Relaxed crystal structures

Be2SnGeAs4 (I-4), relaxed in r2SCAN:
{"group": "I-4", "cell": {"a": 5.509, "c": 11.079}, "sites": [["Be", "2a", 0, 0, 0], ["Be", "2c", 0, 0.5, 0.25], ["Sn", "2b", 0, 0, 0.5], ["Ge", "2d", 0, 0.5, 0.75], ["As", "8g", 0.21, 0.2363, 0.1298]]}

Be2SnSiAs4 (I-4), relaxed in r2SCAN:
{"group": "I-4", "cell": {"a": 5.475, "c": 10.974}, "sites": [["Be", "2a", 0, 0, 0], ["Be", "2c", 0, 0.5, 0.25], ["Sn", "2b", 0, 0, 0.5], ["Si", "2d", 0, 0.5, 0.75], ["As", "8g", 0.2163, 0.23, 0.1322]]}

Be2PbGeAs4 (I-4), relaxed in r2SCAN:
{"group": "I-4", "cell": {"a": 5.55, "c": 11.188}, "sites": [["Be", "2a", 0, 0, 0], ["Be", "2c", 0, 0.5, 0.25], ["Pb", "2b", 0, 0, 0.5], ["Ge", "2d", 0, 0.5, 0.75], ["As", "8g", 0.2037, 0.2293, 0.1324]]}

Be2SnGeSb4 (I-4), relaxed in r2SCAN:
{"group": "I-4", "cell": {"a": 5.976, "c": 12.004}, "sites": [["Be", "2a", 0, 0, 0], ["Be", "2c", 0, 0.5, 0.25], ["Sn", "2b", 0, 0, 0.5], ["Ge", "2d", 0, 0.5, 0.75], ["Sb", "8g", 0.2098, 0.238, 0.1291]]}

Be2SnSiSb4 (I-4), relaxed in r2SCAN:
{"group": "I-4", "cell": {"a": 5.948, "c": 11.92}, "sites": [["Be", "2a", 0, 0, 0], ["Be", "2c", 0, 0.5, 0.25], ["Sn", "2b", 0, 0, 0.5], ["Si", "2d", 0, 0.5, 0.75], ["Sb", "8g", 0.2146, 0.2333, 0.1308]]}

Be2SnGeSb4 (I-4), relaxed in r2SCANh:
{"group": "I-4", "cell": {"a": 5.964, "c": 11.95}, "sites": [["Be", "2a", 0, 0, 0], ["Be", "2c", 0, 0.5, 0.25], ["Sn", "2b", 0, 0, 0.5], ["Ge", "2d", 0, 0.5, 0.75], ["Sb", "8g", 0.2107, 0.238, 0.1291]]}
